Relaxed surfaces of Nb8AlBe3Mn12 (P2/m)

Miller indices refer to the conventional cell with roughly a = 8.3 Å, b = 5.0 Å, c = 8.0 Å, beta = 90.0°. A slab's termination, or an adsorbate's site, needn't be the most stable one. Unless it was free, the lattice is the bulk crystal's, which may come from another functional.

A (111) slab (3 Al, 9 Be, 36 Mn and 24 Nb atoms, net moment 2.4 μB), relaxed in r2SCAN with the first 24 atoms held:
72
Lattice="9.451 0 0 2.6703 9.3428 0 0 0 25.5245" pbc="T T F"
Nb 5.869 3.123 11.179
Mn 3.03 3.886 11.206
Nb 7.198 7.839 11.198
Mn 4.409 8.572 11.261
Be 10.162 4.491 11.574
Be 11.497 9.162 11.574
Mn 6.464 0.41 11.887
Mn 7.842 5.096 11.942
Nb 3.674 1.142 11.95
Nb 5.003 5.859 11.969
Nb 8.389 2.409 12.591
Nb 9.734 7.094 12.606
Mn 1.671 2.9 13.132
Mn 2.342 5.296 13.138
Mn 1.067 0.574 13.154
Mn 3.063 7.596 13.168
Al 4.099 3.52 13.468
Be 5.434 8.192 13.468
Mn 5.856 1.745 13.799
Mn 6.527 4.141 13.805
Mn 7.132 6.467 13.783
Mn 7.805 8.788 13.769
Nb 9.261 4.632 14.346
Nb 10.585 9.29 14.331
Mn 5.793 5.863 7.25
Mn 4.482 1.147 7.32
Nb 8.545 5.066 7.642
Nb 7.153 0.411 7.672
Mn 9.124 2.333 7.927
Mn 10.433 7.027 7.924
Be 1.914 1.684 8.124
Be 3.2 6.357 8.079
Nb 6.381 3.089 8.298
Nb 7.725 7.83 8.333
Nb 1.597 4.361 8.855
Nb 2.919 9.03 8.875
Mn 4.358 4.797 9.296
Mn 4.979 7.225 9.306
Mn 3.102 0.144 9.352
Mn 3.733 2.483 9.353
Be 5.46 0.799 9.711
Al 6.76 5.472 9.702
Mn 7.809 1.39 10.006
Mn 8.522 3.678 10.03
Mn 9.196 6.081 10.024
Mn 9.801 8.398 10.032
Nb 1.097 1.887 10.557
Nb 2.434 6.584 10.562
Nb 4.518 5.927 14.944
Nb 3.21 1.197 14.961
Mn 11.156 6.638 15.035
Mn 9.83 1.946 15.05
Be 7.488 2.532 15.335
Be 8.824 7.202 15.336
Mn 6.492 7.812 15.682
Mn 5.219 3.182 15.768
Nb 2.337 3.907 15.756
Nb 3.708 8.56 15.768
Nb 5.773 0.438 16.297
Nb 7.08 5.174 16.31
Mn 8.431 0.91 16.948
Mn 9.042 3.359 16.97
Mn 9.838 5.605 16.993
Be 2.84 6.316 16.965
Mn 10.493 7.989 16.971
Al 1.464 1.623 17.344
Mn 4.369 4.59 17.604
Mn 5.119 6.838 17.628
Mn 5.944 9.18 17.619
Mn 3.916 2.134 17.653
Nb 6.516 2.727 17.811
Nb 7.916 7.328 17.809
